Relaxed structures from a DFT study of these cases:
- C on O's site with added F near the interface of amorphous Al2O3 on amorphous InGaZnO4
- C on O's site near the interface of amorphous Al2O3 on amorphous InGaZnO4

They can include metastable forms and reference structures, such as a clean host or a free molecule. Learned potentials proposed many of the starting structures, and made any amorphous part.

A periodic cell (Al52CFGa20In20O157Zn20, charge +1), relaxed in r2SCAN:
271
Lattice="11 0 0 0 11 0 0 0 25.6374" pbc="T T T"
O 7.585 9.484 0.235
Ga 8.297 3.755 0.329
O 0.286 9.922 0.269
In 2.578 3.945 0.504
Zn 6.957 0.26 0.668
Zn 3.571 0.517 0.678
O 5.711 7.191 0.679
Ga 5.701 5.303 1.089
O 8.974 5.323 1.122
In 3.576 7.497 1.089
O 1.39 7.712 1.149
In 9.417 9.078 1.073
O 5.875 3.221 1.196
In 10.95 6.142 1.179
O 3.847 5.373 1.337
O 3.116 2.192 1.629
O 9.085 2.644 1.607
Zn 10.983 2.896 1.647
O 3.363 9.788 1.589
O 0.435 0.981 1.765
Zn 1.487 9.625 1.858
O 0.936 4.466 2.189
O 5.843 0.265 2.346
O 8.819 10.591 2.478
Ga 5.807 2.092 2.583
O 9.658 7.535 2.565
O 6.397 5.532 2.881
Zn 8.46 5.806 2.981
Ga 10.396 0.283 3.094
O 4.29 7.668 3.104
Ga 2.848 1.984 3.41
Zn 8.839 2.841 3.499
O 0.419 9.71 3.516
In 4.306 9.844 3.477
O 1.065 6.702 3.748
O 7.159 2.054 3.856
O 4.593 2.642 3.907
Zn 4.982 4.654 3.962
Ga 1.339 4.855 3.975
Ga 10.748 7.97 4.008
O 2.932 0.32 4.122
In 7.397 10.877 4.132
O 9.384 4.5 4.249
Zn 2.888 7.096 4.311
In 6.039 7.281 4.294
O 1.659 2.973 4.356
O 6.058 9.337 4.44
O 10.109 1.428 4.506
O 3.208 5.154 4.585
O 7.939 6.831 5.004
Zn 1.648 10.176 5.027
O 2.987 8.812 5.166
Ga 5.715 2.356 5.5
O 6.167 4.172 5.526
O 8.772 10 5.488
Zn 0.104 2.896 5.606
O 10.669 8.085 5.819
O 6.51 0.785 5.927
O 0.829 4.832 5.894
In 8.327 4.929 5.957
O 5.06 6.809 6.13
In 2.766 3.933 6.33
In 9.799 0.474 6.489
O 4.144 2.271 6.644
In 8.657 8.176 6.615
Zn 0.302 6.461 6.748
O 0.849 10.675 6.724
O 9.7 2.593 7.01
In 3.846 8.239 6.989
O 1.492 2.43 7.145
Zn 2.689 0.802 7.204
Zn 5.71 5.339 7.245
O 9.412 6.229 7.386
O 4.113 10.313 7.455
O 1.752 7.562 7.643
In 6.308 10.661 7.638
O 7.419 4.383 7.77
O 7.001 8.663 7.824
Ga 0.811 9.171 7.834
O 3.992 4.523 7.958
O 8.384 0.348 8.077
Ga 4.413 2.514 8.549
In 8.049 2.499 8.467
O 6.077 1.732 8.648
O 10.1 9.007 8.573
In 0.173 2.997 8.7
Zn 8.496 5.497 9.016
O 4.133 8.195 9.104
O 3.292 1.062 9.204
O 5.927 5.964 9.328
O 1.885 9.646 9.337
O 10.96 1.039 9.373
Ga 3.849 10.093 9.451
O 9.395 3.8 9.628
Ga 4.32 5.186 9.704
Zn 2.293 7.608 9.721
In 6.209 7.997 9.724
O 5.75 10.182 9.838
O 1.536 4.028 9.854
In 9.367 10.884 9.87
Zn 1.578 0.353 10.145
Ga 10.023 7.948 10.128
O 4.367 3.385 10.245
O 8.386 7.075 10.193
O 0.527 6.988 10.427
Zn 6.274 0.987 10.481
O 8.159 1.5 10.51
O 3.299 6.241 10.818
Ga 2.687 3.036 10.963
O 9.836 9.443 11.277
O 1.843 1.541 11.576
In 9.106 2.951 11.646
In 1.04 5.336 11.574
O 3.276 9.828 11.679
Zn 7.795 6.524 12.007
O 5.938 7.559 12.04
O 5.622 1.219 12.166
O 10.797 3.806 12.342
O 2.648 4.215 12.372
O 8.015 4.684 12.38
Ga 4.317 6.419 12.435
Zn 4.553 10.748 12.71
O 9.935 1.244 12.85
Ga 0.771 1.278 13.018
Ga 9.832 9.117 13.116
O 8.311 8.007 13.209
Ga 2.305 9.161 13.156
O 5.035 3.774 13.327
O 3.275 7.514 13.445
O 0.537 8.337 13.369
C 5.279 5.003 13.588
F 3.649 1.353 13.697
Ga 5.876 2.088 13.691
O 0.654 5.696 13.676
Ga 6.556 8.449 13.663
O 1.368 10.763 13.827
O 7.627 2.55 13.946
Zn 2.99 3.167 13.87
O 6.08 10.198 14.027
Al 0.122 4.097 14.117
Al 8.049 4.285 14.079
O 1.086 2.582 14.303
O 9.509 10.084 14.625
Al 0.615 7.102 14.657
In 9.194 1.196 14.833
O 9.55 3.875 14.893
O 7.613 5.703 15.02
O 3.088 9.353 15.018
O 5.738 7.639 15.191
Al 3.58 7.617 15.327
O 5.442 1.566 15.447
Al 5.806 5.741 15.477
O 4.027 5.834 15.457
Al 1.882 10.523 15.541
O 10.172 7.351 15.623
Al 6.165 10.951 15.653
O 3.123 3.458 15.8
O 1.914 6.919 15.785
O 0.749 4.322 16.052
Al 2.451 5.184 16.113
Al 9.812 9.093 16.086
O 7.798 0.381 16.223
Al 1.331 2.548 16.16
Al 8.622 6.632 16.181
O 2.219 1.048 16.3
O 10.525 1.959 16.43
O 8.167 8.39 16.405
O 0.477 9.748 16.374
Al 4.659 2.824 16.466
O 5.819 4.171 16.521
Al 9.789 3.625 16.733
O 5.517 9.797 16.786
Al 6.472 8.241 16.92
O 8.063 2.9 17.248
O 8.983 5.21 17.213
O 6.759 6.422 17.316
O 3.952 7.761 17.305
Al 7.26 4.48 17.541
Al 7.867 1.234 17.79
O 2.752 10.252 17.753
O 2.521 5.271 17.88
Al 4.202 9.386 17.885
O 4.29 2.054 17.971
O 1.535 2.636 18.069
Al 1.009 9.652 18.079
Al 2.634 1.097 18.165
Al 2.746 6.948 18.351
O 10.331 3.56 18.52
O 6.46 0.588 18.647
O 1.38 8.015 18.581
O 10.194 9.161 18.551
Al 10.883 1.847 18.733
Al 1.166 4.372 18.685
O 6.682 8.527 18.712
O 9.311 0.882 18.755
O 0.862 0.268 18.856
O 0.119 5.803 18.911
Al 7.199 6.836 19.15
Al 9.445 5.109 19.22
O 7.445 4.802 19.293
O 8.941 6.901 19.326
Al 10.703 7.504 19.285
Al 5.119 1.574 19.507
O 4.546 9.404 19.668
Al 9.48 10.357 19.655
Al 6.372 10.007 19.807
O 3.344 0.955 19.907
O 3.466 6.785 19.96
O 1.89 4.279 20.367
O 5.953 6.433 20.363
O 0.45 1.967 20.488
O 6.01 2.849 20.471
O 7.991 10.204 20.501
Al 0.973 0.238 20.751
Al 6.166 4.669 20.794
Al 4.848 7.808 20.761
O 5.576 0.403 20.895
O 9.762 4.756 20.943
O 2.071 9.807 20.872
O 0.106 7.532 21.016
Al 3.758 10.531 20.964
Al 2.961 5.521 21.079
O 10.433 10.425 21.099
Al 1.313 3.045 21.514
O 6.204 8.821 21.473
O 4.384 4.608 21.646
Al 6.614 1.699 21.839
Al 0.049 5.832 21.819
Al 1.669 8.214 21.793
O 3.614 8.264 22.031
Al 7.603 9.648 22.14
O 1.819 6.315 22.166
O 8.285 2.369 22.264
O 7.199 4.885 22.31
Al 8.888 4.229 22.407
O 2.7 2.495 22.53
O 1.004 0.509 22.557
O 0.419 4.011 22.651
O 3.875 10.967 22.773
Al 4.158 3.409 22.935
Al 10.609 10.271 22.892
O 6.997 0.128 23.016
O 9.065 9.102 22.999
O 5.624 2.436 23.141
O 9.781 5.971 23.097
Al 2.477 0.886 23.332
O 0.771 8.893 23.295
O 5.029 6.45 23.627
Al 6.585 5.773 23.727
Al 4.147 7.919 23.656
Al 5.36 10.84 23.749
Al 9.275 7.489 23.778
Al 8.72 1.746 23.885
O 10.007 0.547 24.21
O 9.32 3.565 24.228
O 7.582 7.18 24.213
O 5.362 9.137 24.268
Al 0.105 3.95 24.351
O 4.073 3.497 24.704
O 2.827 8.048 24.783
O 2.156 0.538 24.985
Al 5.723 2.659 25.035
Al 1.048 8.406 25.029
O 6.698 4.616 25.113
O 5.209 0.823 25.233
O 7.511 1.964 25.186
O 1.004 5.162 25.231
O 10.27 7.675 25.243
Al 6.558 8.232 25.222
O 0.598 2.587 25.358
Al 0.455 0.751 25.527

A periodic cell (Al52CFGa20In20O157Zn20, charge +2, net moment 1 μB), relaxed in r2SCAN:
271
Lattice="11 0 0 0 11 0 0 0 25.6374" pbc="T T T"
O 7.577 9.488 0.237
Ga 8.29 3.756 0.326
O 0.277 9.924 0.264
In 2.575 3.95 0.51
Zn 6.962 0.266 0.67
Zn 3.564 0.522 0.683
O 5.699 7.19 0.665
Ga 5.697 5.306 1.083
O 8.976 5.321 1.118
In 3.573 7.503 1.084
In 9.412 9.083 1.064
O 5.873 3.23 1.191
In 10.95 6.146 1.182
O 1.389 7.719 1.152
O 3.844 5.378 1.349
O 3.12 2.196 1.636
O 9.084 2.642 1.6
Zn 10.98 2.9 1.643
O 3.356 9.799 1.6
O 0.439 0.985 1.763
Zn 1.479 9.637 1.847
O 0.938 4.464 2.188
O 5.841 0.267 2.354
O 8.809 10.605 2.462
Ga 5.792 2.099 2.57
O 9.65 7.544 2.557
O 6.401 5.544 2.872
Zn 8.462 5.813 2.969
Ga 10.385 0.296 3.08
O 4.302 7.681 3.094
Ga 2.847 1.989 3.415
Zn 8.834 2.856 3.486
O 0.407 9.721 3.504
In 4.301 9.856 3.482
O 1.048 6.703 3.735
O 7.15 2.074 3.837
O 4.591 2.661 3.9
Zn 4.979 4.669 3.94
Ga 1.334 4.86 3.97
Ga 10.743 7.982 3.992
In 7.387 10.886 4.104
O 2.942 0.339 4.161
O 9.401 4.504 4.243
Zn 2.874 7.103 4.258
In 6.046 7.293 4.277
O 1.665 2.985 4.364
O 10.109 1.442 4.494
O 6.045 9.352 4.47
O 3.21 5.171 4.576
O 7.952 6.843 4.976
Zn 1.629 10.178 5.008
O 2.963 8.807 5.137
Ga 5.737 2.376 5.47
O 6.181 4.191 5.51
O 8.768 10.008 5.461
Zn 0.103 2.916 5.597
O 10.687 8.112 5.808
O 6.557 0.822 5.912
O 0.838 4.847 5.895
In 8.332 4.946 5.938
O 5.089 6.808 6.126
In 2.778 3.949 6.311
In 9.797 0.484 6.456
O 4.161 2.288 6.616
In 8.67 8.183 6.57
Zn 0.312 6.481 6.729
O 0.855 10.699 6.714
In 3.845 8.231 6.934
O 9.723 2.596 7.008
Zn 2.71 0.827 7.123
O 1.514 2.45 7.141
Zn 5.722 5.327 7.223
O 9.42 6.254 7.365
O 4.142 10.322 7.366
O 1.757 7.583 7.634
In 6.349 10.669 7.585
O 7.431 4.407 7.763
O 7.03 8.674 7.788
Ga 0.824 9.198 7.819
O 4.016 4.516 7.965
O 8.408 0.354 8.064
In 8.076 2.518 8.441
Ga 4.421 2.525 8.521
O 6.094 1.754 8.611
O 10.13 9.036 8.59
In 0.206 3.004 8.694
Zn 8.529 5.517 8.992
O 4.155 8.206 9.047
O 3.316 1.059 9.162
O 1.932 9.67 9.315
Ga 3.88 10.121 9.303
O 10.987 1.067 9.426
O 5.95 5.964 9.388
O 9.434 3.835 9.606
Ga 4.343 5.167 9.707
Zn 2.303 7.638 9.687
In 6.233 8.012 9.651
O 5.751 10.193 9.792
O 1.575 4.023 9.87
In 9.389 10.897 9.862
Zn 1.62 0.366 10.144
Ga 10.043 7.959 10.124
O 8.4 7.089 10.185
O 4.393 3.361 10.254
Zn 6.282 1.031 10.415
O 0.552 7.005 10.432
O 8.186 1.538 10.464
O 3.317 6.271 10.785
Ga 2.711 3.025 10.985
O 9.81 9.439 11.287
O 1.869 1.53 11.602
In 9.143 2.969 11.606
In 1.071 5.342 11.564
O 3.3 9.771 11.745
Zn 7.819 6.504 11.975
O 5.954 7.618 12.068
O 5.893 0.994 12.193
O 10.817 3.82 12.335
Ga 4.321 6.637 12.326
O 2.718 4.248 12.362
O 8.011 4.663 12.385
Zn 4.753 10.549 12.575
O 9.931 1.264 12.863
Ga 0.768 1.28 13.031
Ga 9.833 9.086 13.111
O 5.216 3.88 13.222
Ga 2.316 9.208 13.221
C 5.26 5.078 13.34
O 8.34 7.923 13.251
O 0.557 8.359 13.386
F 3.868 1.643 13.485
O 3.275 7.51 13.483
Ga 5.831 1.971 13.678
O 0.695 5.691 13.665
Ga 6.611 8.394 13.753
Zn 2.926 3.274 13.913
O 1.413 10.809 13.886
O 7.555 2.531 14.019
Al 0.103 4.114 14.116
Al 8.003 4.245 14.08
O 6.103 10.133 14.091
O 1.084 2.604 14.299
Al 0.643 7.096 14.643
O 9.483 10.05 14.616
In 9.151 1.158 14.826
O 9.524 3.946 14.886
O 7.456 5.642 15.024
O 3.08 9.338 15.064
O 5.719 7.648 15.266
O 4.046 5.804 15.446
Al 3.587 7.607 15.356
O 5.399 1.527 15.467
O 10.17 7.314 15.576
Al 1.884 10.508 15.615
Al 6.145 10.927 15.696
O 3.118 3.458 15.817
Al 5.767 5.816 15.793
O 1.924 6.901 15.789
O 0.735 4.322 16.056
Al 2.443 5.176 16.131
Al 8.627 6.574 16.089
Al 9.802 9.055 16.07
O 7.787 0.334 16.247
Al 1.289 2.541 16.166
O 2.211 1.063 16.312
O 10.488 1.963 16.373
O 8.163 8.315 16.39
O 0.445 9.727 16.392
Al 4.63 2.786 16.497
O 5.778 4.144 16.608
Al 9.757 3.613 16.726
O 5.501 9.788 16.84
Al 6.489 8.264 16.977
O 8.048 2.859 17.246
O 8.915 5.197 17.189
O 3.927 7.739 17.325
O 6.644 6.413 17.365
Al 7.251 4.407 17.594
O 2.71 10.234 17.727
Al 7.857 1.2 17.809
O 2.514 5.26 17.894
Al 4.161 9.37 17.902
O 4.253 2.026 17.998
O 1.493 2.63 18.078
Al 0.967 9.636 18.106
Al 2.599 1.086 18.189
Al 2.724 6.935 18.381
O 10.287 3.547 18.515
O 1.357 7.999 18.59
O 10.171 9.144 18.581
O 6.444 0.58 18.662
Al 1.149 4.367 18.692
O 6.721 8.526 18.744
O 9.305 0.868 18.767
Al 10.86 1.847 18.782
O 0.848 0.268 18.864
O 0.091 5.787 18.891
Al 7.187 6.819 19.183
O 7.444 4.779 19.319
Al 9.431 5.091 19.252
O 8.925 6.874 19.348
Al 10.681 7.484 19.301
Al 5.092 1.55 19.531
O 4.535 9.382 19.67
Al 9.462 10.346 19.682
Al 6.359 9.999 19.833
O 3.312 0.92 19.926
O 3.45 6.777 19.981
O 1.87 4.28 20.375
O 5.934 6.413 20.374
O 0.436 1.963 20.511
O 5.99 2.833 20.479
O 7.975 10.224 20.529
Al 0.97 0.229 20.765
Al 6.14 4.649 20.818
Al 4.839 7.793 20.78
O 5.553 0.384 20.909
O 2.047 9.783 20.866
O 9.767 4.732 20.962
O 0.097 7.501 21.026
Al 3.737 10.492 20.99
Al 2.948 5.511 21.098
O 10.427 10.42 21.111
Al 1.308 3.043 21.529
O 6.202 8.808 21.473
O 4.37 4.593 21.652
Al 6.603 1.683 21.849
Al 0.051 5.814 21.85
Al 1.653 8.203 21.802
O 3.608 8.292 22.033
O 1.822 6.318 22.188
Al 7.591 9.643 22.161
O 8.271 2.364 22.267
O 7.185 4.879 22.315
Al 8.869 4.222 22.419
O 2.693 2.486 22.535
O 1.002 0.497 22.566
O 0.437 4.023 22.667
O 3.862 10.959 22.788
Al 4.147 3.399 22.946
Al 10.6 10.267 22.904
O 6.983 0.125 23.027
O 9.057 9.099 23.009
O 5.613 2.427 23.147
O 9.768 5.96 23.109
Al 2.47 0.882 23.343
O 0.76 8.884 23.297
O 5.018 6.457 23.598
Al 6.573 5.78 23.726
Al 4.14 7.929 23.657
Al 9.268 7.483 23.784
Al 5.348 10.844 23.763
Al 8.715 1.745 23.889
O 10 0.548 24.213
O 9.317 3.56 24.226
O 7.571 7.184 24.211
O 5.356 9.14 24.271
Al 0.1 3.956 24.361
O 4.067 3.5 24.711
O 2.821 8.054 24.783
O 2.15 0.539 24.995
Al 5.717 2.66 25.037
Al 1.041 8.405 25.031
O 6.692 4.622 25.109
O 5.204 0.827 25.247
O 7.505 1.968 25.188
O 1.001 5.168 25.237
O 10.265 7.672 25.246
Al 6.553 8.238 25.222
O 0.595 2.59 25.358
Al 0.448 0.755 25.526

A periodic cell (Al52CFGa20In20O157Zn20, charge +3), relaxed in r2SCAN:
271
Lattice="11 0 0 0 11 0 0 0 25.6374" pbc="T T T"
O 7.575 9.496 0.247
Ga 8.293 3.767 0.322
O 0.281 9.94 0.279
In 2.585 3.968 0.495
Zn 6.957 0.278 0.657
Zn 3.561 0.533 0.667
O 5.698 7.209 0.685
Ga 5.705 5.322 1.081
O 8.969 5.335 1.126
In 3.567 7.507 1.098
In 9.41 9.096 1.074
O 5.888 3.242 1.191
In 10.939 6.164 1.17
O 1.385 7.729 1.167
O 3.852 5.381 1.369
O 3.128 2.216 1.624
O 9.081 2.658 1.609
Zn 10.979 2.927 1.643
O 3.352 9.811 1.589
O 0.445 1.009 1.774
Zn 1.476 9.644 1.867
O 0.918 4.502 2.211
O 5.847 0.284 2.357
O 8.812 10.615 2.484
Ga 5.776 2.114 2.568
O 9.655 7.562 2.588
O 6.393 5.569 2.888
Zn 8.455 5.834 2.971
Ga 10.388 0.32 3.085
O 4.258 7.706 3.13
Ga 2.83 2.012 3.397
Zn 8.805 2.872 3.482
O 0.42 9.755 3.545
In 4.301 9.883 3.462
O 1.054 6.752 3.822
O 7.12 2.088 3.872
O 4.576 2.686 3.9
Zn 4.949 4.692 3.919
Ga 1.336 4.901 3.978
Ga 10.738 8.027 4.026
O 2.942 0.359 4.128
In 7.371 10.895 4.114
O 9.355 4.512 4.273
In 6.012 7.315 4.295
O 1.669 3.005 4.38
Zn 2.869 7.163 4.36
O 10.09 1.464 4.505
O 6.022 9.374 4.481
O 3.199 5.205 4.6
O 7.912 6.873 5.012
Zn 1.65 10.255 5.043
O 2.985 8.881 5.236
Ga 5.738 2.383 5.455
O 6.135 4.219 5.532
O 8.747 10.007 5.463
Zn 0.054 2.946 5.59
O 0.81 4.836 5.903
In 8.259 4.966 5.941
O 10.666 8.146 5.859
O 6.533 0.824 5.962
O 5.066 6.867 6.172
In 2.759 3.909 6.271
In 9.761 0.482 6.446
O 4.165 2.275 6.629
In 8.621 8.207 6.595
Zn 0.265 6.47 6.704
O 0.835 10.726 6.762
In 3.848 8.291 7.026
O 9.728 2.552 7.061
O 1.491 2.443 7.162
Zn 5.687 5.363 7.236
Zn 2.679 0.836 7.306
O 9.373 6.262 7.371
O 1.735 7.57 7.639
O 4.062 10.359 7.7
In 6.27 10.719 7.674
O 7.4 4.371 7.789
O 6.964 8.73 7.819
Ga 0.776 9.171 7.778
O 3.958 4.532 7.949
O 8.399 0.355 8.103
In 8.049 2.493 8.473
Ga 4.49 2.628 8.477
O 10.083 9.042 8.564
O 6.068 1.71 8.69
In 0.208 2.949 8.718
Zn 8.535 5.473 8.988
O 4.106 8.069 9.158
O 3.196 1.376 9.295
O 5.885 5.967 9.353
O 1.859 9.634 9.357
O 9.454 3.799 9.617
Zn 2.182 7.535 9.643
O 10.972 1.133 9.733
Ga 4.262 5.226 9.683
In 6.259 7.982 9.672
Ga 3.833 9.888 9.652
In 9.357 10.897 9.897
O 1.639 3.9 9.971
O 5.723 10.137 9.992
O 8.338 7.076 10.145
Ga 9.984 7.937 10.068
Zn 1.585 0.269 10.283
O 4.488 3.468 10.26
O 0.433 6.881 10.323
Zn 6.22 1.017 10.548
O 8.102 1.504 10.542
Ga 2.86 2.689 10.68
O 3.132 6.142 10.861
O 9.817 9.399 11.254
In 1.058 5.269 11.471
In 9.183 2.927 11.609
O 3.315 9.776 11.631
O 2.055 1.468 11.761
Zn 7.796 6.465 11.948
O 5.933 7.457 12.094
O 5.345 1.373 12.162
O 10.912 3.738 12.321
O 8.114 4.653 12.318
Ga 4.308 6.514 12.35
O 3.412 3.886 12.733
Zn 4.689 10.617 12.664
O 9.908 1.202 12.801
C 4.477 4.568 12.919
Ga 0.714 1.217 12.983
Ga 9.856 9.011 13.067
O 8.321 7.907 13.186
O 0.57 8.217 13.245
Ga 2.299 9.156 13.16
O 3.324 7.537 13.429
O 5.474 4.039 13.519
Ga 5.96 2.157 13.637
O 0.996 5.56 13.571
Ga 6.599 8.374 13.71
O 1.239 10.668 13.806
O 7.715 2.507 13.899
F 3.614 0.647 13.986
Zn 3.073 2.433 14.02
Al 8.028 4.271 14.013
O 6.155 10.169 13.963
Al 0.204 4.068 14.107
O 1.132 2.514 14.253
Al 0.709 6.987 14.53
O 9.499 9.981 14.563
In 9.179 1.073 14.793
O 9.571 4.064 14.826
O 7.399 5.63 14.959
O 3.018 9.288 15.012
O 5.752 7.674 15.246
Al 3.588 7.592 15.335
O 5.461 1.623 15.369
O 4.095 5.805 15.382
O 10.194 7.228 15.408
Al 1.842 10.472 15.538
Al 6.123 10.957 15.599
O 1.941 6.85 15.728
O 3.167 3.388 15.751
Al 5.774 5.829 15.842
O 0.794 4.294 15.958
Al 2.51 5.121 16.039
Al 8.648 6.52 15.988
Al 9.855 8.967 15.984
O 7.764 0.329 16.183
Al 1.274 2.521 16.153
O 2.146 1.016 16.272
O 10.463 1.979 16.269
O 8.235 8.259 16.352
O 0.444 9.68 16.372
Al 4.67 2.812 16.495
Al 9.724 3.603 16.676
O 5.776 4.175 16.677
O 5.51 9.807 16.76
Al 6.551 8.297 16.934
O 8.904 5.188 17.137
O 8.04 2.844 17.192
O 3.932 7.74 17.275
O 6.655 6.444 17.356
Al 7.273 4.394 17.609
O 2.725 10.222 17.712
Al 7.864 1.179 17.765
O 2.538 5.234 17.82
O 4.264 1.972 17.943
Al 4.187 9.369 17.862
O 1.49 2.619 18.038
Al 0.981 9.621 18.094
Al 2.597 1.056 18.162
Al 2.741 6.912 18.331
O 10.282 3.535 18.463
O 1.375 7.974 18.549
O 6.458 0.579 18.635
O 10.208 9.135 18.604
O 9.321 0.855 18.718
Al 1.183 4.364 18.662
O 6.767 8.567 18.697
O 0.863 0.268 18.844
Al 10.865 1.849 18.794
O 0.11 5.769 18.866
Al 7.214 6.849 19.152
O 7.483 4.768 19.316
Al 9.451 5.083 19.252
O 8.95 6.864 19.331
Al 10.707 7.473 19.289
Al 5.099 1.548 19.505
O 4.557 9.38 19.635
Al 9.477 10.343 19.67
Al 6.377 10.009 19.814
O 3.317 0.925 19.902
O 3.467 6.767 19.939
O 1.898 4.274 20.345
O 5.958 6.424 20.333
O 0.452 1.97 20.501
O 5.992 2.838 20.454
O 7.988 10.247 20.519
Al 0.988 0.229 20.753
Al 6.155 4.66 20.8
Al 4.849 7.795 20.753
O 2.063 9.78 20.85
O 5.558 0.388 20.884
O 9.794 4.726 20.959
O 0.119 7.495 21.013
Al 3.754 10.497 20.966
Al 2.965 5.517 21.074
O 10.439 10.435 21.102
O 6.218 8.811 21.442
Al 1.328 3.051 21.517
O 4.39 4.611 21.639
Al 6.607 1.691 21.835
Al 1.667 8.204 21.794
Al 0.069 5.817 21.851
O 3.624 8.278 22.017
Al 7.6 9.652 22.146
O 1.843 6.315 22.173
O 8.276 2.374 22.259
O 7.195 4.895 22.303
Al 8.875 4.23 22.41
O 2.713 2.494 22.521
O 1.018 0.503 22.551
O 0.465 4.032 22.664
O 3.873 10.96 22.771
Al 4.161 3.416 22.934
Al 10.611 10.277 22.893
O 6.983 0.131 23.012
O 9.065 9.108 22.999
O 5.624 2.441 23.135
O 9.781 5.971 23.104
Al 2.485 0.889 23.328
O 0.769 8.89 23.293
O 5.026 6.458 23.617
Al 6.584 5.788 23.721
Al 4.141 7.927 23.653
Al 9.274 7.495 23.78
Al 5.353 10.846 23.754
Al 8.724 1.755 23.88
O 10.014 0.561 24.206
O 9.326 3.572 24.219
O 7.579 7.193 24.215
O 5.36 9.142 24.263
Al 0.109 3.965 24.355
O 4.079 3.515 24.702
O 2.824 8.055 24.788
O 2.151 0.554 24.982
Al 5.726 2.672 25.026
Al 1.047 8.422 25.033
O 6.701 4.633 25.108
O 5.208 0.837 25.238
O 7.514 1.977 25.182
O 1.005 5.178 25.241
O 10.267 7.689 25.249
Al 6.553 8.244 25.224
O 0.598 2.606 25.368
Al 0.453 0.769 25.526
